Relaxed structures: Cmce P(010) on Fm-3m K2PtCl6(111)

8 cells of P(010) on 3 of K2PtCl6(111), with [100] along [10-1]; the film is strained by +3.9% and −1.0% in the plane and −0.9% along its normal. The learned potential PET-MAD placed the film on the substrate, for up to three pairs of terminations. DFT then relaxed up to 6 Å on each side of the interface, with the rest of the substrate held and the rest of the film rigid, and the same atoms of each slab alone.

The interface (Cl72K24P160Pt12), relaxed in r2SCAN+rVV10:
268
Lattice="6.8319 0 0 -3.416 17.7498 0 0 0 60.48" pbc="T T F"
Cl 1.659 0.957 7.306
Cl 5.177 0.953 7.31
Cl 3.42 4.003 7.305
Cl 1.761 6.869 7.31
Cl 5.075 6.874 7.306
Cl 0.004 9.92 7.305
Cl -1.655 12.786 7.31
Cl 1.659 12.79 7.306
Cl 3.42 15.837 7.305
K 0.004 3.938 7.516
K 3.42 9.855 7.516
K 0.004 15.772 7.516
Pt 0.006 -0.002 8.638
Pt 3.422 5.915 8.638
Pt 0.006 11.832 8.638
Cl 0.002 1.887 10.012
Cl 1.788 4.966 10.011
Cl 5.059 4.974 10.011
Cl 3.418 7.803 10.012
Cl -1.628 10.883 10.011
Cl 1.643 10.89 10.011
Cl 0.002 13.72 10.012
Cl -1.773 16.807 10.011
Cl 1.788 16.799 10.011
K 3.419 1.972 10.086
K 0.003 7.888 10.086
K 3.419 13.805 10.086
K 0 0 12.869
Cl 3.416 0.072 12.92
Cl 1.771 2.922 12.92
Cl 5.061 2.922 12.92
K 3.416 5.917 12.869
Cl 0 5.989 12.92
Cl -1.645 8.839 12.92
Cl 1.645 8.839 12.92
K 0 11.833 12.869
Cl 3.416 11.905 12.92
Cl -1.771 14.755 12.92
Cl 1.771 14.755 12.92
Pt 3.416 1.972 14.264
Pt 0 7.889 14.264
Pt 3.416 13.805 14.264
Cl 1.771 1.022 15.607
Cl 5.061 1.022 15.607
Cl 3.416 3.872 15.607
Cl 1.645 6.939 15.607
Cl 5.187 6.939 15.607
Cl 0 9.789 15.607
Cl -1.771 12.855 15.607
Cl 1.771 12.855 15.607
Cl 3.416 15.705 15.607
K 0 3.944 15.658
K 3.416 9.861 15.658
K 0 15.778 15.658
K 3.416 1.972 18.448
K 0 7.889 18.448
K 3.416 13.805 18.448
Cl 0 2.045 18.499
Cl 1.645 4.894 18.499
Cl 5.187 4.894 18.499
Cl 3.416 7.961 18.499
Cl -1.771 10.811 18.499
Cl 1.771 10.811 18.499
Cl 0 13.878 18.499
Cl -1.645 16.727 18.499
Cl 1.645 16.727 18.499
Pt 0 3.944 19.842
Pt 3.416 9.861 19.842
Pt 0 15.778 19.842
K 0 0 21.237
Cl 1.645 2.994 21.185
Cl 5.187 2.994 21.185
Cl 0 5.844 21.185
K 3.416 5.917 21.237
Cl 1.771 8.911 21.185
Cl 5.061 8.911 21.185
K 0 11.833 21.237
Cl 3.416 11.761 21.185
Cl -1.645 14.828 21.185
Cl 1.645 14.828 21.185
Cl 0 17.677 21.185
Cl 1.655 0.952 24.008
K -0.01 3.967 24.014
K 3.379 9.868 23.987
Cl -0.011 9.967 24.05
Cl -1.62 12.828 24.049
K 0.028 15.768 24.006
Cl 5.213 0.933 24.079
Cl 3.406 4.043 24.083
Cl 1.713 6.85 24.076
Cl 4.992 6.905 24.067
Cl 3.438 15.849 24.07
Cl 1.659 12.785 24.156
Pt 0.054 0.005 25.41
Pt 3.37 5.939 25.441
Pt -0.037 11.839 25.443
K 3.445 1.973 26.527
K -0.071 7.933 26.563
K 3.423 13.812 26.648
Cl 0.078 1.939 26.711
Cl -1.766 10.876 26.674
Cl -1.66 16.81 26.689
Cl 1.736 4.965 26.78
Cl 5.043 5.021 26.772
Cl 3.325 7.858 26.753
Cl 1.56 10.842 26.812
Cl -0.062 13.723 26.812
Cl 1.852 16.805 26.789
P -0.495 6.297 30.049
P 2.932 6.299 30.02
P 1.212 7.748 30.006
P 4.643 7.766 30.029
P 2.923 10.749 29.996
P -0.486 10.758 29.988
P -2.204 12.209 29.978
P 1.22 12.218 29.998
P -0.517 15.257 30.024
P 2.905 15.264 30.012
P 2.904 1.882 30.074
P 6.313 1.861 30.098
P 1.187 3.328 30.058
P 4.617 3.328 30.076
P -2.222 16.723 30.08
P 1.187 16.714 30.071
P 2.91 5.583 32.15
P 1.215 8.556 32.104
P 4.64 8.553 32.134
P -0.488 10.021 32.11
P 2.927 10.007 32.109
P -2.214 12.976 32.086
P 1.208 12.975 32.105
P -0.505 14.427 32.111
P 2.911 14.436 32.101
P 2.9 1.116 32.187
P 6.318 1.129 32.218
P 1.212 4.109 32.165
P 4.612 4.118 32.176
P -0.498 5.564 32.163
P -2.225 17.411 32.209
P 1.195 17.414 32.2
P 1.208 1.897 35.338
P 4.625 1.897 35.338
P -0.5 3.347 35.347
P 2.916 3.347 35.347
P 1.209 6.335 35.338
P 4.625 6.335 35.338
P -0.5 7.784 35.347
P 2.916 7.784 35.347
P 1.208 10.772 35.338
P 4.625 10.772 35.338
P -0.5 12.222 35.347
P 2.916 12.222 35.347
P -2.207 15.209 35.338
P 1.209 15.209 35.338
P -0.5 16.659 35.347
P 2.916 16.659 35.347
P 1.208 1.127 37.444
P 4.624 1.127 37.444
P 1.208 5.565 37.444
P 4.624 5.565 37.444
P 1.208 10.002 37.444
P 4.624 10.002 37.444
P -2.208 14.44 37.444
P 1.208 14.44 37.444
P -0.5 4.117 37.454
P 2.916 4.117 37.454
P -0.5 8.554 37.454
P 2.916 8.554 37.454
P -0.5 12.992 37.454
P 2.916 12.992 37.454
P -0.5 17.429 37.454
P 2.916 17.429 37.454
P 2.917 1.897 40.62
P 6.333 1.897 40.62
P 1.208 3.347 40.629
P 4.624 3.347 40.629
P -0.499 6.335 40.62
P 2.916 6.335 40.62
P 1.208 7.784 40.629
P 4.624 7.784 40.629
P -0.499 10.772 40.62
P 2.917 10.772 40.62
P -2.208 12.222 40.629
P 1.208 12.222 40.629
P -0.499 15.209 40.62
P 2.916 15.209 40.62
P -2.208 16.659 40.629
P 1.208 16.659 40.629
P 2.916 1.127 42.726
P 6.332 1.127 42.726
P 1.208 4.117 42.735
P 4.624 4.117 42.735
P -0.5 5.565 42.726
P 2.916 5.565 42.726
P 1.208 8.554 42.735
P 4.624 8.554 42.735
P -0.5 10.002 42.726
P 2.916 10.002 42.726
P -2.208 12.992 42.735
P 1.208 12.992 42.735
P -0.5 14.44 42.726
P 2.916 14.44 42.726
P -2.208 17.429 42.735
P 1.208 17.429 42.735
P 1.208 1.897 45.901
P 4.625 1.897 45.901
P -0.5 3.347 45.91
P 2.916 3.347 45.91
P 1.209 6.335 45.901
P 4.625 6.335 45.901
P -0.5 7.784 45.91
P 2.916 7.784 45.91
P 1.208 10.772 45.901
P 4.625 10.772 45.901
P -0.5 12.222 45.91
P 2.916 12.222 45.91
P -2.207 15.209 45.901
P 1.209 15.209 45.901
P -0.5 16.659 45.91
P 2.916 16.659 45.91
P 1.208 1.127 48.007
P 4.624 1.127 48.007
P -0.5 4.117 48.017
P 2.916 4.117 48.017
P 1.208 5.565 48.007
P 4.624 5.565 48.007
P -0.5 8.554 48.017
P 2.916 8.554 48.017
P 1.208 10.002 48.007
P 4.624 10.002 48.007
P -0.5 12.992 48.017
P 2.916 12.992 48.017
P -2.208 14.44 48.007
P 1.208 14.44 48.007
P -0.5 17.429 48.017
P 2.916 17.429 48.017
P 2.908 1.92 51.166
P 6.324 1.92 51.166
P 1.2 3.364 51.172
P 4.615 3.364 51.172
P -0.508 6.357 51.166
P 2.908 6.357 51.166
P 1.2 7.801 51.172
P 4.615 7.801 51.172
P -0.508 10.795 51.166
P 2.908 10.795 51.166
P -2.216 12.239 51.172
P 1.2 12.239 51.172
P -0.508 15.232 51.166
P 2.908 15.232 51.166
P -2.216 16.676 51.172
P 1.2 16.676 51.172
P 2.906 1.143 53.253
P 6.322 1.143 53.253
P 1.199 4.141 53.26
P 4.615 4.141 53.26
P -0.509 5.58 53.253
P 2.906 5.58 53.253
P 1.199 8.578 53.26
P 4.615 8.578 53.26
P -0.509 10.018 53.253
P 2.907 10.018 53.253
P -2.217 13.016 53.26
P 1.199 13.016 53.26
P -0.509 14.455 53.253
P 2.906 14.455 53.253
P -2.217 17.453 53.26
P 1.199 17.453 53.26

The strained slab of Cmce P(010) alone (P160), relaxed in r2SCAN+rVV10:
160
Lattice="6.8319 0 0 -3.416 17.7498 0 0 0 38.4" pbc="T T F"
P 2.913 1.9 7.581
P 6.328 1.9 7.58
P 1.205 3.353 7.582
P 4.62 3.353 7.582
P -0.504 6.336 7.579
P 2.912 6.337 7.58
P 1.204 7.79 7.581
P 4.621 7.791 7.582
P -0.503 10.775 7.58
P 2.913 10.775 7.58
P -2.211 12.229 7.582
P 1.205 12.229 7.583
P -0.503 15.212 7.582
P 2.913 15.212 7.581
P -2.211 16.666 7.583
P 1.206 16.666 7.584
P 2.913 1.138 9.691
P 6.329 1.138 9.691
P 1.205 4.115 9.692
P 4.62 4.114 9.693
P -0.503 5.575 9.69
P 2.913 5.575 9.691
P 1.204 8.552 9.692
P 4.621 8.552 9.693
P -0.503 10.013 9.69
P 2.913 10.012 9.69
P -2.211 12.989 9.694
P 1.205 12.99 9.694
P -0.503 14.45 9.692
P 2.913 14.45 9.691
P -2.211 17.427 9.694
P 1.205 17.427 9.694
P 1.212 1.878 12.86
P 4.628 1.878 12.86
P -0.497 3.328 12.869
P 2.919 3.328 12.869
P 1.212 6.315 12.86
P 4.628 6.315 12.86
P -0.497 7.765 12.869
P 2.919 7.765 12.869
P 1.212 10.753 12.86
P 4.628 10.753 12.86
P -0.497 12.203 12.869
P 2.919 12.203 12.869
P -2.204 15.19 12.86
P 1.212 15.19 12.86
P -0.497 16.64 12.869
P 2.919 16.64 12.869
P 1.212 1.108 14.966
P 4.628 1.108 14.966
P -0.497 4.098 14.976
P 2.919 4.098 14.976
P 1.212 5.546 14.966
P 4.628 5.546 14.966
P -0.497 8.535 14.976
P 2.919 8.535 14.976
P 1.212 9.983 14.966
P 4.628 9.983 14.966
P -0.497 12.973 14.976
P 2.919 12.973 14.976
P -2.204 14.421 14.966
P 1.212 14.421 14.966
P -0.497 17.41 14.976
P 2.919 17.41 14.976
P 2.92 1.878 18.142
P 6.336 1.878 18.142
P -0.496 6.315 18.142
P 2.92 6.315 18.142
P -0.496 10.753 18.142
P 2.92 10.753 18.142
P -0.496 15.19 18.142
P 2.92 15.19 18.142
P 1.211 3.328 18.151
P 4.627 3.328 18.151
P 1.211 7.765 18.151
P 4.627 7.765 18.151
P -2.205 12.203 18.151
P 1.211 12.203 18.151
P -2.205 16.64 18.151
P 1.211 16.64 18.151
P 2.92 1.108 20.248
P 6.336 1.108 20.248
P -0.496 5.546 20.248
P 2.92 5.546 20.248
P -0.496 9.983 20.248
P 2.92 9.983 20.248
P -0.496 14.421 20.248
P 2.92 14.421 20.248
P 1.211 4.098 20.257
P 4.627 4.098 20.257
P 1.211 8.535 20.257
P 4.627 8.535 20.257
P -2.205 12.973 20.257
P 1.211 12.973 20.257
P -2.205 17.41 20.257
P 1.211 17.41 20.257
P 1.212 1.878 23.423
P 4.628 1.878 23.423
P -0.497 3.328 23.432
P 2.919 3.328 23.432
P 1.212 6.315 23.423
P 4.628 6.315 23.423
P -0.497 7.765 23.432
P 2.919 7.765 23.432
P 1.212 10.753 23.423
P 4.628 10.753 23.423
P -0.497 12.203 23.432
P 2.919 12.203 23.432
P -2.204 15.19 23.423
P 1.212 15.19 23.423
P -0.497 16.64 23.432
P 2.919 16.64 23.432
P 1.212 1.108 25.529
P 4.628 1.108 25.529
P -0.497 4.098 25.539
P 2.919 4.098 25.539
P 1.212 5.546 25.529
P 4.628 5.546 25.529
P -0.497 8.535 25.539
P 2.919 8.535 25.539
P 1.212 9.983 25.529
P 4.628 9.983 25.529
P -0.497 12.973 25.539
P 2.919 12.973 25.539
P -2.204 14.421 25.529
P 1.212 14.421 25.529
P -0.497 17.41 25.539
P 2.919 17.41 25.539
P 2.912 1.9 28.688
P 6.328 1.9 28.688
P 1.203 3.345 28.694
P 4.619 3.345 28.694
P -0.504 6.338 28.688
P 2.912 6.338 28.688
P 1.203 7.782 28.694
P 4.619 7.782 28.694
P -0.504 10.775 28.688
P 2.912 10.775 28.688
P -2.213 12.22 28.694
P 1.203 12.22 28.694
P -0.504 15.213 28.688
P 2.912 15.213 28.688
P -2.213 16.657 28.694
P 1.203 16.657 28.694
P 2.91 1.124 30.775
P 6.326 1.124 30.775
P 1.202 4.122 30.782
P 4.618 4.122 30.782
P -0.506 5.561 30.775
P 2.91 5.561 30.775
P 1.202 8.559 30.782
P 4.618 8.559 30.782
P -0.506 9.999 30.775
P 2.91 9.999 30.775
P -2.213 12.996 30.782
P 1.203 12.996 30.782
P -0.506 14.436 30.775
P 2.91 14.436 30.775
P -2.213 17.434 30.782
P 1.202 17.434 30.782
